Relaxed surfaces of Sn6Hg (Cmcm)

Miller indices refer to the conventional cell with roughly a = 4.6 Å, b = 12.8 Å, c = 15.1 Å. A slab's termination, or an adsorbate's site, needn't be the most stable one. Unless it was free, the lattice is the bulk crystal's, which may come from another functional.

A (001) slab (4 Hg and 24 Sn atoms), relaxed in r2SCAN+rVV10:
28
Lattice="6.8339 0 0 -3.1527 8.7316 0 0 0 29.4006" pbc="T T F"
Hg 2.254 3.504 7.443
Sn 5.024 1.783 7.996
Sn 3.745 6.293 9.103
Sn 0.29 0.355 9.472
Sn -1.2 4.221 9.473
Sn 2.996 1.103 10.015
Sn 1.258 5.453 10.203
Sn 2.267 3.264 11.766
Sn 0.611 7.729 11.794
Sn 4.888 4.158 12.29
Sn 3.277 8.497 12.254
Sn 0.033 2.383 13.285
Sn -1.576 6.772 13.311
Hg 3.467 1.219 14.653
Hg 1.891 5.585 14.747
Sn 0.001 2.406 16.09
Sn -1.543 6.749 16.115
Sn 4.853 4.131 17.147
Sn 3.312 8.524 17.111
Sn 2.188 3.363 17.606
Sn 0.691 7.63 17.635
Sn 2.834 1.088 19.198
Sn 1.42 5.469 19.385
Sn -1.286 4.721 19.929
Sn -2.777 8.586 19.928
Sn 5.321 1.927 20.298
Sn 3.448 6.149 21.404
Hg 0.678 7.87 21.958

A (001) slab (2 Hg and 12 Sn atoms), relaxed in r2SCAN+rVV10 with the first 5 atoms held:
14
Lattice="4.6417 0 0 2.3208 6.4277 0 0 0 27.9973" pbc="T T F"
Sn 2.321 3.294 11.757
Sn 2.321 6.052 12.305
Sn 2.321 0.902 13.297
Hg 4.642 3.669 14.7
Sn 2.321 0.902 16.104
Hg 2.321 4.564 6.76
Sn 4.642 5.518 8.41
Sn 4.642 0.433 9.524
Sn 4.642 3.203 10.095
Sn 2.321 6.043 17.092
Sn 2.321 3.274 17.666
Sn 4.642 3.214 19.398
Sn 4.642 0.409 19.88
Sn 4.642 5.585 21.044

A (001) slab (2 Hg and 12 Sn atoms), relaxed in r2SCAN+rVV10 with the first 5 atoms held:
14
Lattice="4.6417 0 0 2.3208 6.4277 0 0 0 27.9973" pbc="T T F"
Sn 2.321 3.294 11.757
Sn 2.321 6.052 12.305
Sn 2.321 0.902 13.297
Hg 4.642 3.669 14.7
Sn 2.321 0.902 16.104
Hg 2.321 4.443 6.803
Sn 4.642 5.53 8.388
Sn 4.642 0.437 9.531
Sn 4.642 3.214 10.077
Sn 2.321 6.034 17.08
Sn 2.321 3.272 17.664
Sn 4.642 3.2 19.361
Sn 4.642 0.408 19.868
Sn 4.642 5.583 20.976

A (111) slab (6 Hg and 36 Sn atoms), relaxed in r2SCAN+rVV10 with the first 14 atoms held:
42
Lattice="6.8339 0 0 1.5764 15.7383 0 0 0 26.5049" pbc="T T F"
Hg 7.064 8.819 11.334
Hg 0.298 0.864 11.631
Sn 4.035 6.137 11.99
Sn 5.318 14.909 12.437
Sn 6.629 5.35 12.737
Sn 7.567 13.204 12.79
Sn 3.742 1.867 13.215
Sn 4.035 10.739 13.319
Sn 3.328 13.471 13.842
Sn 2.044 6.604 13.945
Sn 5.991 3.122 14.423
Sn 6.629 11.006 14.371
Sn 2.044 9.301 14.724
Sn 1.751 2.335 15.17
Hg 5.764 9.428 7.49
Sn 5.377 6.526 7.679
Sn 5.354 0.468 7.79
Hg 2.036 2.033 7.766
Sn 5.299 3.306 8.709
Sn 5.644 11.981 8.926
Sn 2.14 14.845 9.316
Sn 0.857 6.71 9.433
Sn 5.019 14.802 9.528
Sn 3.567 7.725 9.673
Sn 1.371 12.168 10.176
Sn 0.736 3.971 10.385
Sn 3.725 10.511 10.512
Sn 3.483 3.536 10.922
Hg 5.458 7.412 15.54
Hg 7.282 15.123 15.649
Sn 2.333 4.924 16.196
Sn 5.069 4.557 16.732
Sn 3.627 13.671 16.694
Sn 6.125 12.14 16.971
Sn 2.303 0.761 17.468
Sn 5.083 1.646 17.462
Sn 2.397 9.606 17.581
Sn 5.272 9.435 17.695
Sn 7.347 5.16 18.371
Sn 1.764 12.316 18.477
Sn 7.326 8.039 19.131
Sn 0.458 2.234 19.273

A (111) slab (6 Hg and 36 Sn atoms), relaxed in r2SCAN+rVV10 with the first 14 atoms held:
42
Lattice="6.8339 0 0 1.5764 15.7383 0 0 0 26.5049" pbc="T T F"
Hg 7.064 8.819 11.334
Hg 0.298 0.864 11.631
Sn 4.035 6.137 11.99
Sn 5.318 14.909 12.437
Sn 6.629 5.35 12.737
Sn 7.567 13.204 12.79
Sn 3.742 1.867 13.215
Sn 4.035 10.739 13.319
Sn 3.328 13.471 13.842
Sn 2.044 6.604 13.945
Sn 5.991 3.122 14.423
Sn 6.629 11.006 14.371
Sn 2.044 9.301 14.724
Sn 1.751 2.335 15.17
Hg 5.835 9.398 7.532
Sn 5.377 6.512 7.671
Sn 5.336 0.468 7.829
Hg 2.02 1.988 7.821
Sn 5.287 3.323 8.701
Sn 5.631 11.958 8.926
Sn 2.12 14.809 9.341
Sn 0.834 6.671 9.461
Sn 4.998 14.774 9.532
Sn 3.551 7.698 9.661
Sn 1.353 12.13 10.186
Sn 0.724 3.915 10.408
Sn 3.715 10.481 10.51
Sn 3.481 3.536 10.925
Hg 5.443 7.369 15.501
Hg 7.274 15.193 15.574
Sn 2.334 4.924 16.203
Sn 3.615 13.634 16.702
Sn 5.051 4.469 16.771
Sn 6.113 12.103 16.98
Sn 2.278 0.728 17.458
Sn 5.057 1.599 17.521
Sn 2.39 9.564 17.584
Sn 5.265 9.381 17.663
Sn 7.34 5.119 18.373
Sn 1.753 12.276 18.491
Sn 7.311 8.001 19.141
Sn 0.466 2.191 19.292

A (010) slab (4 Hg and 24 Sn atoms), relaxed in r2SCAN+rVV10 with the first 10 atoms held:
28
Lattice="4.6417 0 0 0 15.1206 0 0 0 27.2953" pbc="T T F"
Sn 0 9.937 11.336
Sn 0 12.744 11.336
Hg 0 3.78 13.193
Sn 2.321 0.836 13.568
Sn 2.321 6.724 13.568
Sn 0 8.397 13.728
Sn 0 14.284 13.728
Hg 2.321 11.34 14.102
Sn 2.321 2.377 15.959
Sn 2.321 5.183 15.959
Sn 2.321 9.274 7.162
Sn 0 7.555 7.523
Hg 0 11.452 8.08
Sn 0 5.333 9.435
Sn 2.321 13.44 9.657
Sn 2.321 8.887 10.037
Sn 0 2.696 10.466
Sn 2.321 1.09 10.7
Sn 2.321 6.155 10.827
Sn 0 13.715 16.468
Sn 0 8.651 16.596
Sn 2.321 10.256 16.829
Sn 0 1.326 17.258
Sn 0 5.88 17.638
Sn 2.321 12.893 17.86
Hg 2.321 3.892 19.215
Sn 2.321 15.116 19.772
Sn 0 1.713 20.134

A (010) slab (4 Hg and 24 Sn atoms), relaxed in r2SCAN+rVV10 with the first 10 atoms held:
28
Lattice="4.6417 0 0 0 15.1206 0 0 0 27.2953" pbc="T T F"
Sn 0 9.937 11.336
Sn 0 12.744 11.336
Hg 0 3.78 13.193
Sn 2.321 0.836 13.568
Sn 2.321 6.724 13.568
Sn 0 8.397 13.728
Sn 0 14.284 13.728
Hg 2.321 11.34 14.102
Sn 2.321 2.377 15.959
Sn 2.321 5.183 15.959
Sn 2.321 9.402 7.184
Sn 0 7.651 7.553
Hg 0 11.548 8.05
Sn 0 5.328 9.402
Sn 2.321 13.433 9.659
Sn 2.321 8.873 10.038
Sn 0 2.7 10.468
Sn 2.321 1.082 10.692
Sn 2.321 6.135 10.822
Sn 0 13.695 16.473
Sn 0 8.642 16.603
Sn 2.321 10.26 16.828
Sn 0 1.312 17.257
Sn 0 5.872 17.636
Sn 2.321 12.888 17.894
Hg 2.321 3.988 19.246
Sn 2.321 0.091 19.743
Sn 0 1.841 20.111

A (113) slab (8 Hg and 48 Sn atoms), relaxed in r2SCAN+rVV10 with the first 26 atoms held:
56
Lattice="6.8339 0 0 -2.1048 20.0044 0 0 0 26.829" pbc="T T F"
Sn 0.354 10.299 10.954
Sn 5.611 3.82 11.118
Sn 1.371 2.791 11.467
Sn 3.886 12.758 11.508
Hg 1.807 6.529 11.648
Sn 5.197 8.404 11.627
Sn 1.637 14.454 11.902
Hg 5.027 16.329 11.881
Sn 2.948 10.1 12.021
Sn 0.733 0.062 12.062
Sn 1.223 19.039 12.411
Sn -0.354 12.56 12.575
Sn 3.621 3.424 13.089
Sn 1.637 16.576 13.74
Sn 5.611 7.44 14.254
Sn 4.035 0.961 14.418
Sn 2.31 9.9 14.808
Sn 4.524 19.937 14.767
Hg 0.231 3.671 14.948
Sn 3.621 5.546 14.927
Sn 0.06 11.596 15.202
Hg 3.451 13.471 15.181
Sn 1.371 7.242 15.321
Sn 3.886 17.208 15.362
Sn -0.354 16.18 15.711
Sn 4.904 9.701 15.875
Sn 0.056 2.466 6.896
Hg 4.657 19.681 7.065
Sn 0.459 7.369 7.693
Sn -0.097 10.666 8.118
Sn 3.284 17.417 8.255
Sn 1.882 12.759 8.432
Hg 3.32 9.291 8.578
Sn 4.707 12.797 8.7
Sn 2.252 2.934 8.752
Sn 2.57 5.819 8.921
Sn 4.954 1.982 9.054
Sn -1.539 15.587 9.1
Sn 1.297 15.482 9.199
Sn 5.341 6.317 9.656
Sn 3.187 19.409 10.375
Sn 2.07 0.591 16.454
Sn -0.084 13.683 17.173
Sn 3.961 4.518 17.63
Sn -0.037 4.413 17.729
Sn 0.304 18.018 17.775
Sn 2.687 14.181 17.908
Sn 0.55 7.203 18.129
Sn 3.005 17.066 18.078
Hg 1.938 10.709 18.251
Sn 3.376 7.241 18.397
Sn 1.973 2.583 18.574
Sn 5.354 9.334 18.711
Sn 4.799 12.631 19.136
Hg 0.601 0.319 19.764
Sn -1.632 17.534 19.933
